Relaxed structures: Fm-3m HoAs(100) on Fm-3m TiN(100)

5 cells of HoAs(100) on 9 of TiN(100), with [031] along [011]; the film is strained by −1.5% and −1.5% in the plane and +0.6% along its normal. The learned potential PET-MAD placed the film on the substrate, for up to three pairs of terminations. DFT then relaxed up to 6 Å on each side of the interface, with the rest of the substrate held and the rest of the film rigid, and the same atoms of each slab alone.

The interface (20 As, 20 Ho, 54 N and 54 Ti atoms), relaxed in r2SCAN+rVV10:
148
Lattice="8.9787 0 0 0 8.9787 0 0 0 35.84" pbc="T T F"
N 0.001 0 6.731
N 2.994 0 6.731
N 5.987 0 6.731
N 0.001 2.993 6.731
N 2.994 2.993 6.731
N 5.987 2.993 6.731
N 0.001 5.985 6.731
N 2.994 5.985 6.731
N 5.987 5.985 6.731
Ti 1.496 1.494 6.913
Ti 4.489 1.494 6.913
Ti 7.482 1.494 6.913
Ti 1.496 4.487 6.913
Ti 4.489 4.487 6.913
Ti 7.482 4.487 6.913
Ti 1.496 7.48 6.913
Ti 4.489 7.48 6.913
Ti 7.482 7.48 6.913
N 1.496 1.495 8.894
N 4.489 1.495 8.894
N 7.482 1.495 8.894
Ti 2.991 2.991 8.914
Ti 5.984 2.991 8.914
Ti 8.976 2.991 8.914
N 1.496 4.488 8.894
N 4.489 4.488 8.894
N 7.482 4.488 8.894
Ti 2.991 5.984 8.914
Ti 5.984 5.984 8.914
Ti 8.976 5.984 8.914
N 1.496 7.481 8.894
N 4.489 7.481 8.894
N 7.482 7.481 8.894
Ti 2.991 8.977 8.914
Ti 5.984 8.977 8.914
Ti 8.976 8.977 8.914
Ti 1.494 1.496 10.994
Ti 4.487 1.496 10.994
Ti 7.48 1.496 10.994
N -0.001 2.992 11.024
N 2.992 2.992 11.024
N 5.985 2.992 11.024
Ti 1.494 4.489 10.994
Ti 4.487 4.489 10.994
Ti 7.48 4.489 10.994
N -0.001 5.984 11.024
N 2.992 5.984 11.024
N 5.985 5.984 11.024
Ti 1.494 7.482 10.994
Ti 4.487 7.482 10.994
Ti 7.48 7.482 10.994
N -0.001 8.977 11.024
N 2.992 8.977 11.024
N 5.985 8.977 11.024
Ti 5.975 0.005 13.123
N 1.495 1.498 13.091
N 4.489 1.496 13.09
N 7.482 1.492 13.089
Ti 2.989 2.983 13.121
Ti 5.994 2.994 13.127
Ti 8.971 2.997 13.128
N 1.498 4.49 13.086
N 4.485 4.486 13.087
N 7.481 4.49 13.108
Ti 2.996 5.997 13.125
Ti 5.983 5.977 13.128
Ti 8.974 5.982 13.129
N 1.493 7.48 13.096
N 4.489 7.481 13.095
N 7.478 7.484 13.084
Ti 0.01 8.977 13.124
Ti 2.99 8.974 13.122
N 5.992 0.009 15.225
Ti 1.494 1.468 15.198
Ti 4.463 1.488 15.196
Ti 7.499 1.534 15.188
N 2.982 2.998 15.221
Ti 1.46 4.504 15.182
Ti 4.523 4.478 15.184
Ti 7.475 4.487 15.238
N 3.001 5.978 15.232
Ti 7.472 7.449 15.177
Ti 1.525 7.483 15.206
Ti 4.478 7.509 15.203
N 8.971 8.968 15.23
N 2.99 0 15.264
N 0.006 2.995 15.255
N 5.984 2.984 15.254
N 5.976 5.988 15.252
N 8.976 5.992 15.253
Ti 6.013 0.045 17.19
Ti 2.949 3.007 17.175
Ti 3.042 5.957 17.219
N 7.453 7.5 17.24
Ti 8.96 8.929 17.204
N 1.467 1.49 17.341
N 4.468 1.52 17.333
N 7.519 1.474 17.288
Ti 0.033 3.004 17.294
Ti 5.976 2.953 17.296
N 1.518 4.515 17.259
N 4.468 4.45 17.267
Ti 5.945 5.998 17.273
Ti 8.968 6.017 17.273
Ti 2.988 0.003 17.38
N 1.509 7.443 17.388
N 4.521 7.511 17.374
N 7.466 4.5 17.55
As 6.397 1.864 20.14
As 1.07 3.653 20.144
Ho 7.354 4.566 20.102
As 4.6 5.496 20.128
As 8.24 7.31 20.136
As 2.84 0.11 20.206
Ho 1.897 6.432 20.328
Ho 0.155 1.032 20.375
Ho 3.779 2.77 20.399
Ho 5.479 8.125 20.354
Ho 2.835 0.09 23.131
As 0.133 0.989 23.137
Ho 6.427 1.911 23.114
As 3.725 2.798 23.146
Ho 1.014 3.692 23.113
As 7.321 4.587 23.07
Ho 4.647 5.487 23.111
As 1.94 6.373 23.121
Ho 8.223 7.257 23.111
As 5.536 8.181 23.13
As 2.833 0.096 25.978
Ho 0.14 0.994 26.009
As 6.425 1.892 25.978
Ho 3.731 2.789 26.009
As 1.038 3.688 25.978
Ho 7.323 4.585 26.009
As 4.629 5.484 25.978
Ho 1.935 6.381 26.009
As 8.221 7.279 25.978
Ho 5.527 8.177 26.009
Ho 2.832 0.098 28.819
Ho 6.424 1.893 28.819
Ho 1.037 3.689 28.819
Ho 4.628 5.485 28.819
Ho 8.22 7.281 28.819
As 0.141 0.995 28.974
As 3.732 2.791 28.974
As 7.323 4.587 28.974
As 1.936 6.383 28.974
As 5.528 8.178 28.974

The strained slab of Fm-3m HoAs(100) alone (20 As and 20 Ho atoms), relaxed in r2SCAN+rVV10:
40
Lattice="8.9787 0 0 0 8.9787 0 0 0 22.4" pbc="T T F"
As 2.836 0.095 6.809
As 6.428 1.891 6.809
As 1.041 3.686 6.809
As 4.632 5.482 6.809
As 8.223 7.278 6.809
Ho 0.142 0.993 6.981
Ho 3.734 2.789 6.981
Ho 7.325 4.584 6.981
Ho 1.938 6.38 6.981
Ho 5.53 8.176 6.981
Ho 2.836 0.094 9.749
Ho 6.428 1.89 9.749
Ho 1.04 3.685 9.749
Ho 4.632 5.481 9.749
Ho 8.223 7.277 9.749
As 0.143 0.992 9.791
As 3.734 2.788 9.791
As 7.326 4.583 9.791
As 1.938 6.379 9.791
As 5.53 8.175 9.791
As 2.836 0.093 12.643
As 6.428 1.888 12.643
As 1.041 3.684 12.643
As 4.632 5.48 12.643
As 8.224 7.276 12.643
Ho 0.143 0.99 12.674
Ho 3.734 2.786 12.674
Ho 7.326 4.581 12.674
Ho 1.938 6.377 12.674
Ho 5.53 8.173 12.674
Ho 2.835 0.094 15.483
Ho 6.427 1.89 15.483
Ho 1.04 3.685 15.483
Ho 4.631 5.481 15.483
Ho 8.223 7.277 15.483
As 0.143 0.992 15.639
As 3.735 2.787 15.639
As 7.326 4.583 15.639
As 1.939 6.379 15.639
As 5.531 8.175 15.639
